Relaxed surfaces of Rh (Cmcm)

Miller indices refer to the conventional cell with roughly a = 2.7 Å, b = 8.9 Å, c = 11.8 Å. A slab's termination, or an adsorbate's site, needn't be the most stable one. Unless it was free, the lattice is the bulk crystal's, which may come from another functional.

A (113) slab (Rh50), relaxed in r2SCAN:
50
Lattice="4.6275 0 0 -2.2958 14.0328 0 0 0 24.3612" pbc="T T F"
Rh 0.44 7.515 7.321
Rh 1.196 10.124 7.59
Rh 1.895 0.065 7.889
Rh 4.213 1.345 7.89
Rh 1.933 12.722 7.86
Rh 1.904 2.782 7.953
Rh -0.419 4.01 7.962
Rh 1.941 5.483 8.102
Rh 2.724 8.115 8.294
Rh -1.118 10.629 8.492
Rh -0.416 6.154 9.325
Rh 0.373 8.702 9.613
Rh 1.139 11.28 9.918
Rh 3.436 2.656 10.039
Rh -1.16 12.701 10
Rh 1.152 14.003 10.007
Rh 1.122 1.354 10.072
Rh 1.16 4.085 10.187
Rh 1.911 6.681 10.487
Rh 2.706 9.244 10.744
Rh 3.451 4.769 11.469
Rh -0.397 7.315 11.753
Rh 0.397 9.893 12.061
Rh 0.386 12.606 12.125
Rh 2.664 1.234 12.198
Rh 2.705 11.336 12.163
Rh -1.941 13.997 12.236
Rh 0.344 2.677 12.301
Rh 1.138 5.255 12.608
Rh 1.918 7.801 12.892
Rh 2.663 3.326 13.617
Rh 3.458 5.889 13.874
Rh -0.419 8.485 14.174
Rh 1.933 9.914 14.323
Rh -0.381 11.217 14.289
Rh 4.23 1.291 14.443
Rh 1.921 12.6 14.354
Rh -0.395 13.902 14.361
Rh 0.369 3.868 14.748
Rh 1.158 6.416 15.037
Rh 1.859 1.941 15.869
Rh 2.645 4.456 16.067
Rh 3.427 7.087 16.259
Rh 1.16 8.56 16.4
Rh -1.163 9.788 16.408
Rh 1.156 11.225 16.471
Rh -1.154 12.505 16.473
Rh 1.14 13.882 16.501
Rh 4.172 2.446 16.771
Rh 0.302 5.055 17.041

A (023) slab (Rh40), relaxed in r2SCAN:
40
Lattice="2.682 0 0 1.341 17.7245 0 0 0 26.6992" pbc="T T F"
Rh 1.341 17.685 7.3
Rh 2.682 2.594 7.95
Rh 1.341 4.905 8.256
Rh 2.682 15.853 8.669
Rh 2.682 7.119 8.8
Rh 1.341 9.466 9.194
Rh 1.341 0.722 9.37
Rh 2.682 11.731 9.675
Rh 1.341 3.235 10.127
Rh 1.341 14.022 10.069
Rh 1.341 5.895 10.753
Rh 1.341 16.634 10.785
Rh 2.682 8.284 11.116
Rh 2.682 1.453 11.569
Rh 1.341 10.5 11.649
Rh 2.682 12.808 12.081
Rh 2.682 4.072 12.222
Rh 1.341 14.991 12.674
Rh 2.682 6.575 12.991
Rh 2.682 17.325 13.052
Rh 2.682 9.236 13.647
Rh 1.341 2.261 13.708
Rh 1.341 11.57 14.025
Rh 1.341 4.765 14.477
Rh 2.682 13.752 14.618
Rh 1.341 7.383 15.13
Rh 1.341 16.061 15.05
Rh 1.341 0.552 15.583
Rh 2.682 2.941 15.946
Rh 1.341 9.927 15.915
Rh 2.682 5.601 16.572
Rh 1.341 12.538 16.63
Rh 2.682 14.83 17.024
Rh 2.682 8.115 17.329
Rh 1.341 17.094 17.505
Rh 1.341 1.718 17.899
Rh 2.682 10.707 18.03
Rh 2.682 3.931 18.443
Rh 1.341 6.242 18.749
Rh 1.341 8.876 19.399

A (112) slab (Rh50), relaxed in r2SCAN:
50
Lattice="4.6275 0 0 1.5545 12.8052 0 0 0 25.1905" pbc="T T F"
Rh 3.475 1.079 7.338
Rh 4.254 11.366 7.451
Rh 3.545 8.731 7.624
Rh 1.173 7.274 7.683
Rh 3.479 6.046 7.847
Rh 1.183 4.686 8.017
Rh 3.467 3.409 8.202
Rh 1.12 1.992 8.308
Rh 1.956 12.159 8.406
Rh 1.18 9.639 8.57
Rh 2.694 0.078 9.515
Rh 3.462 10.327 9.703
Rh 2.706 7.744 9.847
Rh 4.998 6.281 9.931
Rh 2.679 5.038 10.191
Rh 5.003 3.638 10.331
Rh 2.69 2.383 10.53
Rh 0.384 0.966 10.67
Rh 5.789 11.168 10.822
Rh 5.016 8.603 10.959
Rh 3.467 11.843 11.884
Rh 2.689 9.303 12.033
Rh 1.902 6.702 12.172
Rh 4.215 5.261 12.298
Rh 1.904 4.017 12.514
Rh 4.242 2.613 12.677
Rh 1.931 1.37 12.892
Rh 5.799 12.734 13.019
Rh 5.012 10.133 13.157
Rh 4.233 7.592 13.307
Rh 2.685 10.832 14.231
Rh 1.911 8.267 14.368
Rh 1.135 5.665 14.52
Rh 3.457 4.248 14.66
Rh 1.144 2.992 14.859
Rh 3.467 1.592 14.999
Rh 1.148 0.349 15.26
Rh 4.995 11.691 15.343
Rh 4.238 9.108 15.488
Rh 3.452 6.552 15.675
Rh 1.893 9.796 16.62
Rh 1.117 7.276 16.785
Rh 5.026 4.639 16.883
Rh 2.679 3.222 16.989
Rh 0.336 1.944 17.174
Rh 2.667 0.585 17.343
Rh 1.9 12.161 17.507
Rh 4.155 10.704 17.567
Rh 3.447 8.069 17.74
Rh 2.671 5.552 17.853

A (025) slab (Rh50), relaxed in r2SCAN:
50
Lattice="2.682 0 0 1.341 25.06 0 0 0 23.1089" pbc="T T F"
Rh 2.682 0.97 7.193
Rh 2.682 21.124 7.344
Rh 1.341 23.424 7.323
Rh 2.682 3.643 7.441
Rh 1.341 18.81 7.398
Rh 2.682 6.443 7.503
Rh 1.341 14.182 7.515
Rh 2.682 16.447 7.535
Rh 2.682 9.078 7.646
Rh 2.682 11.835 7.743
Rh 1.341 2.257 9.215
Rh 1.341 4.973 9.195
Rh 1.341 7.647 9.42
Rh 1.341 24.994 9.438
Rh 1.341 10.336 9.504
Rh 2.682 18.088 9.533
Rh 2.682 22.678 9.464
Rh 1.341 20.352 9.56
Rh 1.341 12.978 9.71
Rh 1.341 15.701 9.73
Rh 2.682 6.207 11.296
Rh 2.682 8.906 11.329
Rh 2.682 1.564 11.485
Rh 1.341 3.85 11.475
Rh 2.682 11.547 11.528
Rh 2.682 14.271 11.581
Rh 1.341 21.968 11.633
Rh 2.682 24.255 11.624
Rh 2.682 16.912 11.78
Rh 2.682 19.612 11.813
Rh 1.341 10.117 13.378
Rh 1.341 12.84 13.399
Rh 1.341 5.466 13.549
Rh 2.682 3.14 13.645
Rh 2.682 7.731 13.576
Rh 1.341 15.482 13.604
Rh 1.341 0.824 13.671
Rh 1.341 18.171 13.688
Rh 1.341 20.845 13.914
Rh 1.341 23.561 13.894
Rh 2.682 13.983 15.366
Rh 2.682 16.74 15.463
Rh 2.682 9.372 15.574
Rh 1.341 11.636 15.594
Rh 2.682 19.376 15.606
Rh 1.341 7.008 15.711
Rh 2.682 22.175 15.668
Rh 1.341 2.394 15.786
Rh 2.682 4.695 15.765
Rh 2.682 24.848 15.916

A (223) slab (Rh90), relaxed in r2SCAN:
90
Lattice="4.6275 0 0 -2.2958 24.6935 0 0 0 25.5951" pbc="T T F"
Rh 2.783 8.017 7.387
Rh 0.4 6.653 7.545
Rh 2.696 0.445 7.779
Rh 2.705 5.419 7.823
Rh 1.187 11.562 7.996
Rh 0.411 4.097 8.125
Rh -0.373 22.641 8.132
Rh 0.376 9.086 8.249
Rh 2.696 2.853 8.417
Rh -1.084 20.02 8.568
Rh 0.344 1.451 8.658
Rh 1.175 18.589 8.764
Rh -1.151 12.391 8.873
Rh -1.145 17.396 9.048
Rh 1.951 23.522 9.021
Rh 2.713 9.884 9.217
Rh 1.185 16.037 9.352
Rh 1.18 21.024 9.41
Rh 1.938 7.295 9.641
Rh -1.141 14.8 9.607
Rh 1.149 13.418 9.841
Rh -0.413 5.878 9.889
Rh -0.379 24.351 10.036
Rh 1.898 4.655 10.25
Rh 0.389 10.831 10.289
Rh 4.228 3.277 10.519
Rh -1.161 21.822 10.456
Rh -0.411 8.29 10.663
Rh 1.912 2.049 10.832
Rh 2.71 19.261 10.877
Rh 4.235 0.651 11.094
Rh 0.378 17.814 11.113
Rh 2.694 11.59 11.286
Rh 2.692 16.584 11.468
Rh 1.158 22.758 11.515
Rh 1.895 9.062 11.671
Rh 0.383 15.21 11.731
Rh 0.378 20.226 11.91
Rh 1.126 6.492 12.069
Rh 2.694 13.995 12.055
Rh 3.437 5.077 12.322
Rh 0.393 12.593 12.332
Rh -1.166 23.543 12.494
Rh 1.127 3.861 12.654
Rh -0.398 10.003 12.708
Rh 3.465 2.482 12.941
Rh -1.934 21.033 12.887
Rh 3.461 7.493 13.101
Rh 1.155 1.266 13.273
Rh 1.903 18.444 13.263
Rh -0.398 17.042 13.54
Rh 1.17 24.544 13.526
Rh 1.918 10.811 13.685
Rh 1.912 15.827 13.865
Rh 0.4 21.975 13.924
Rh 1.138 8.279 14.081
Rh -0.396 14.452 14.127
Rh -0.399 19.446 14.309
Rh 0.357 5.692 14.502
Rh 1.918 13.222 14.482
Rh -0.414 11.776 14.718
Rh 2.68 4.294 14.763
Rh -1.921 22.746 14.932
Rh 0.363 3.066 15.076
Rh 3.457 9.215 15.139
Rh 2.693 1.688 15.345
Rh 1.907 20.205 15.306
Rh 2.674 6.686 15.559
Rh 0.377 0.465 15.706
Rh 1.146 17.618 15.754
Rh -1.191 16.236 15.988
Rh 0.358 23.742 15.954
Rh 1.116 10.013 16.185
Rh 1.11 15 16.244
Rh -0.417 21.152 16.378
Rh -1.187 13.641 16.547
Rh 0.345 7.514 16.574
Rh -1.181 18.645 16.722
Rh 1.121 12.447 16.831
Rh -0.38 4.891 16.937
Rh 3.38 11.017 17.027
Rh 1.895 3.49 17.178
Rh 1.92 21.951 17.346
Rh 4.181 2.246 17.47
Rh 2.668 8.396 17.463
Rh 1.108 19.474 17.599
Rh 1.886 0.923 17.772
Rh 1.896 5.898 17.816
Rh 1.896 24.383 18.05
Rh -0.488 23.02 18.208

A (010) slab (Rh30), relaxed in r2SCAN:
30
Lattice="2.682 0 0 0 11.731 0 0 0 26.0137" pbc="T T F"
Rh 0 1.644 7.224
Rh 0 4.221 7.224
Rh 1.341 6.452 7.609
Rh 1.341 11.145 7.609
Rh 0 8.798 8.031
Rh 1.341 2.933 9.161
Rh 0 0.612 9.604
Rh 0 5.253 9.604
Rh 1.341 7.529 9.989
Rh 1.341 10.067 9.989
Rh 1.341 1.675 11.597
Rh 1.341 4.191 11.597
Rh 0 6.464 11.995
Rh 0 11.132 11.995
Rh 1.341 8.798 12.361
Rh 0 2.933 13.652
Rh 1.341 0.599 14.019
Rh 1.341 5.267 14.019
Rh 0 7.541 14.416
Rh 0 10.056 14.416
Rh 0 1.664 16.024
Rh 0 4.202 16.024
Rh 1.341 6.478 16.409
Rh 1.341 11.119 16.409
Rh 0 8.798 16.852
Rh 1.341 2.933 17.982
Rh 0 0.587 18.405
Rh 0 5.279 18.405
Rh 1.341 7.51 18.79
Rh 1.341 10.087 18.79

A (111) slab (Rh50), relaxed in r2SCAN:
50
Lattice="4.6275 0 0 0.7772 12.0086 0 0 0 26.5389" pbc="T T F"
Rh 2.793 8.35 7.397
Rh 1.195 11.949 7.636
Rh 5.038 7.017 7.695
Rh 2.716 5.824 8.094
Rh 5.013 9.514 8.143
Rh 2.714 0.847 8.411
Rh 0.419 4.517 8.536
Rh 2.718 3.318 8.915
Rh 2.727 10.4 9.013
Rh 0.384 1.968 9.305
Rh 1.942 7.867 9.719
Rh 5.021 11.435 10.001
Rh 4.224 6.48 10.108
Rh 1.911 5.299 10.584
Rh 4.219 8.955 10.641
Rh 1.926 0.299 10.895
Rh 4.233 3.955 10.984
Rh 1.915 2.777 11.412
Rh 1.91 9.842 11.537
Rh 4.24 1.401 11.822
Rh 1.121 7.311 12.213
Rh 4.232 10.879 12.495
Rh 3.44 5.935 12.611
Rh 1.134 4.751 13.058
Rh 3.454 8.412 13.151
Rh 1.915 11.764 13.388
Rh 3.458 3.417 13.481
Rh 1.151 2.233 13.928
Rh 1.137 9.297 14.044
Rh 3.47 0.856 14.326
Rh 4.979 6.767 14.717
Rh 3.459 10.334 15.002
Rh 2.676 5.391 15.127
Rh 0.358 4.212 15.555
Rh 2.665 7.868 15.644
Rh 1.15 11.221 15.898
Rh 2.681 2.868 15.955
Rh 0.368 1.688 16.431
Rh 4.976 8.741 16.538
Rh 2.65 0.3 16.82
Rh 4.208 6.199 17.234
Rh 2.642 9.777 17.526
Rh 1.873 4.849 17.624
Rh 4.173 3.651 18.003
Rh 1.878 7.321 18.128
Rh 1.876 2.343 18.445
Rh 4.983 10.663 18.396
Rh 4.182 1.15 18.844
Rh 4.174 8.228 18.903
Rh 2.576 11.827 19.142

A (132) slab (Rh60), relaxed in r2SCAN:
60
Lattice="5.9833 0 0 -2.3767 12.3847 0 0 0 25.4078" pbc="T T F"
Rh 3.891 5.985 7.356
Rh 3.289 3.435 7.767
Rh 3.857 8.407 8.008
Rh 0.261 7.099 8.054
Rh 1.461 9.532 8.063
Rh -0.922 10.788 8.112
Rh 2.705 11.892 8.11
Rh 2.699 0.845 8.188
Rh -0.334 4.458 8.402
Rh 5.054 1.893 8.85
Rh 2.018 5.344 8.977
Rh 1.447 2.823 9.47
Rh 4.498 6.452 9.845
Rh 2.087 7.737 9.835
Rh -0.317 8.901 9.868
Rh 3.274 10.149 9.933
Rh 0.887 11.281 9.904
Rh 0.852 0.233 9.95
Rh 3.833 3.861 10.268
Rh 3.251 1.286 10.731
Rh 0.269 4.73 10.928
Rh -0.314 2.183 11.41
Rh 2.641 5.842 11.669
Rh 0.278 7.144 11.739
Rh 3.867 8.251 11.728
Rh 1.475 9.524 11.787
Rh -0.916 10.636 11.785
Rh 2.698 11.956 11.86
Rh 2.059 3.226 12.138
Rh 1.476 0.649 12.6
Rh 4.424 4.098 12.807
Rh 3.841 1.521 13.27
Rh 0.826 5.176 13.548
Rh 4.439 6.496 13.623
Rh 2.048 7.608 13.62
Rh -0.343 8.881 13.68
Rh 3.245 9.987 13.669
Rh 0.882 11.29 13.739
Rh 0.231 2.564 13.998
Rh 5.631 0.017 14.48
Rh 2.649 3.461 14.677
Rh 2.067 0.887 15.14
Rh 5.048 4.514 15.458
Rh 2.636 5.85 15.503
Rh 0.25 6.983 15.475
Rh 3.84 8.231 15.54
Rh 1.437 9.395 15.573
Rh -0.975 10.68 15.563
Rh 4.453 1.924 15.938
Rh 1.506 11.788 16.431
Rh 0.846 2.854 16.558
Rh 0.251 0.289 17.006
Rh 3.201 3.902 17.22
Rh 0.819 5.24 17.298
Rh 4.446 6.344 17.296
Rh 2.062 7.6 17.345
Rh -0.333 8.725 17.4
Rh 3.263 10.033 17.354
Rh 2.611 1.312 17.641
Rh -0.367 11.147 18.052

A (133) slab (Rh60), relaxed in r2SCAN:
60
Lattice="5.9833 0 0 -0.5734 13.1563 0 0 0 24.243" pbc="T T F"
Rh 1.493 4.305 7.349
Rh 2.123 6.941 7.386
Rh 0.897 1.667 7.455
Rh -0.299 8.231 7.498
Rh 3.282 9.386 7.661
Rh 0.899 10.63 7.889
Rh 4.53 11.73 8.025
Rh 3.834 5.067 8.084
Rh 3.25 2.504 8.194
Rh 2.098 13.034 8.288
Rh 0.246 6.051 8.907
Rh 5.611 3.419 8.983
Rh 5.02 0.842 9.081
Rh 3.889 7.366 9.179
Rh 1.484 8.483 9.359
Rh 5.083 9.739 9.59
Rh 2.698 10.859 9.714
Rh 2.05 4.25 9.806
Rh 1.463 1.625 9.935
Rh 0.296 12.14 9.997
Rh 4.489 5.2 10.721
Rh 3.873 2.567 10.807
Rh 2.71 13.092 10.899
Rh 2.08 6.487 10.978
Rh -0.324 7.585 11.105
Rh 3.28 8.841 11.354
Rh 0.895 9.931 11.51
Rh 0.274 3.322 11.589
Rh 5.657 0.731 11.701
Rh 4.504 11.243 11.759
Rh 2.047 1.641 12.542
Rh 2.626 4.285 12.484
Rh 0.251 5.597 12.733
Rh 0.872 12.206 12.654
Rh 3.85 6.686 12.889
Rh 1.471 7.943 13.138
Rh 4.42 2.436 13.344
Rh 5.05 9.041 13.265
Rh 3.257 12.961 13.436
Rh 2.641 10.327 13.522
Rh 0.851 3.388 14.246
Rh 0.257 0.746 14.308
Rh 5.08 11.278 14.437
Rh 4.432 4.669 14.529
Rh 2.047 5.789 14.653
Rh 5.646 7.045 14.884
Rh 3.241 8.162 15.064
Rh 2.683 1.529 15.162
Rh 0.901 9.477 15.336
Rh 1.519 12.109 15.26
Rh 5.032 2.494 15.955
Rh 3.88 13.024 16.049
Rh 2.6 3.798 16.218
Rh 3.296 10.461 16.159
Rh 0.248 4.898 16.354
Rh 3.848 6.142 16.581
Rh 1.445 7.297 16.744
Rh 0.823 0.704 16.788
Rh 5.007 8.587 16.857
Rh -0.346 11.223 16.894

A (221) slab (Rh90), relaxed in r2SCAN:
90
Lattice="4.6275 0 0 0.7772 23.602 0 0 0 27.3914" pbc="T T F"
Rh 2.806 8.617 7.434
Rh 0.418 7.296 7.854
Rh 0.412 9.833 8.125
Rh 2.727 6.163 8.366
Rh 0.425 0.269 8.54
Rh 2.789 20.28 8.684
Rh 0.426 4.901 8.941
Rh 2.722 10.815 8.864
Rh 5.033 18.985 9.124
Rh 2.722 1.253 9.215
Rh 5.013 21.508 9.309
Rh 2.725 3.762 9.454
Rh 2.716 17.855 9.642
Rh 0.416 11.935 9.71
Rh 1.967 8.371 9.788
Rh 0.389 2.464 9.98
Rh 2.726 22.476 10.081
Rh 5.049 16.596 10.222
Rh 4.229 7.031 10.293
Rh 2.716 12.937 10.454
Rh 4.231 9.562 10.568
Rh 2.718 15.443 10.716
Rh 4.255 0.002 10.945
Rh 1.919 5.915 10.892
Rh 1.946 20.038 11.055
Rh 5.017 14.122 11.2
Rh 4.237 4.62 11.439
Rh 1.918 10.546 11.384
Rh 4.229 18.703 11.594
Rh 1.935 0.978 11.732
Rh 4.216 21.22 11.861
Rh 1.917 3.496 11.99
Rh 4.23 11.681 12.21
Rh 1.914 17.559 12.175
Rh 1.099 8.097 12.301
Rh 4.246 2.173 12.537
Rh 4.238 16.275 12.715
Rh 1.912 22.204 12.663
Rh 3.441 6.762 12.847
Rh 1.903 12.652 13.003
Rh 3.433 9.277 13.114
Rh 1.924 15.153 13.279
Rh 1.136 5.634 13.412
Rh 4.246 23.334 13.489
Rh 1.132 19.746 13.577
Rh 4.237 13.843 13.814
Rh 1.123 10.254 13.902
Rh 3.455 4.352 13.98
Rh 3.445 18.436 14.112
Rh 1.159 0.709 14.278
Rh 3.466 20.937 14.388
Rh 1.15 3.225 14.545
Rh 3.457 11.385 14.729
Rh 1.13 17.314 14.677
Rh 0.346 7.814 14.854
Rh 3.493 1.89 15.09
Rh 3.454 16.03 15.216
Rh 1.139 21.908 15.182
Rh 2.675 6.49 15.401
Rh 1.153 12.369 15.53
Rh 2.657 9.009 15.66
Rh 1.139 14.886 15.797
Rh 0.354 5.366 15.953
Rh 3.451 23.042 16.007
Rh 4.98 19.466 16.191
Rh 3.423 13.55 16.337
Rh 0.337 9.984 16.446
Rh 2.673 4.072 16.499
Rh 2.65 18.146 16.676
Rh 0.361 0.424 16.823
Rh 2.653 20.651 16.937
Rh 0.362 2.955 17.099
Rh 4.947 16.993 17.169
Rh 2.643 11.112 17.311
Rh 4.202 7.522 17.411
Rh 2.624 1.616 17.603
Rh 2.653 15.734 17.75
Rh 4.953 21.654 17.681
Rh 1.866 6.225 17.937
Rh 4.983 12.08 18.083
Rh 1.869 8.733 18.177
Rh 4.964 14.603 18.267
Rh 4.166 5.085 18.45
Rh 2.647 22.774 18.528
Rh 2.579 13.308 18.707
Rh 4.167 9.717 18.852
Rh 1.864 3.823 19.025
Rh 4.18 0.154 19.267
Rh 4.174 2.69 19.538
Rh 1.786 1.37 19.957

A (021) slab (Rh30), relaxed in r2SCAN:
30
Lattice="2.682 0 0 1.341 12.5392 0 0 0 25.8194" pbc="T T F"
Rh 1.341 11.904 7.33
Rh 2.682 3.302 7.516
Rh 2.682 9.601 7.688
Rh 1.341 7.409 8.072
Rh 1.341 1.328 8.496
Rh 1.341 5.03 8.905
Rh 2.682 11.506 9.522
Rh 1.341 9.19 9.95
Rh 2.682 3.003 10.102
Rh 2.682 6.842 10.366
Rh 1.341 0.944 11.303
Rh 1.341 4.851 11.585
Rh 1.341 11.181 11.744
Rh 2.682 8.897 12.177
Rh 2.682 2.84 12.701
Rh 2.682 6.546 13.118
Rh 2.682 0.489 13.642
Rh 2.682 10.744 14.076
Rh 1.341 4.535 14.234
Rh 1.341 8.442 14.516
Rh 2.682 2.544 15.453
Rh 2.682 6.383 15.717
Rh 1.341 0.196 15.869
Rh 1.341 10.419 16.298
Rh 1.341 4.356 16.914
Rh 1.341 8.058 17.323
Rh 1.341 1.977 17.747
Rh 1.341 12.324 18.132
Rh 2.682 6.084 18.304
Rh 2.682 10.021 18.49

A (001) slab (Rh10), relaxed in r2SCAN with the first 4 atoms held:
10
Lattice="2.682 0 0 1.341 4.4289 0 0 0 24.8041" pbc="T T F"
Rh 1.341 3.221 10.71
Rh 1.341 0.807 11.769
Rh 2.682 2.813 13.036
Rh 1.341 0.807 14.302
Rh 1.341 1.642 7.36
Rh 2.682 3.635 8.346
Rh 2.682 1.197 9.535
Rh 1.341 3.212 15.309
Rh 2.682 1.252 16.626
Rh 2.682 3.657 17.518
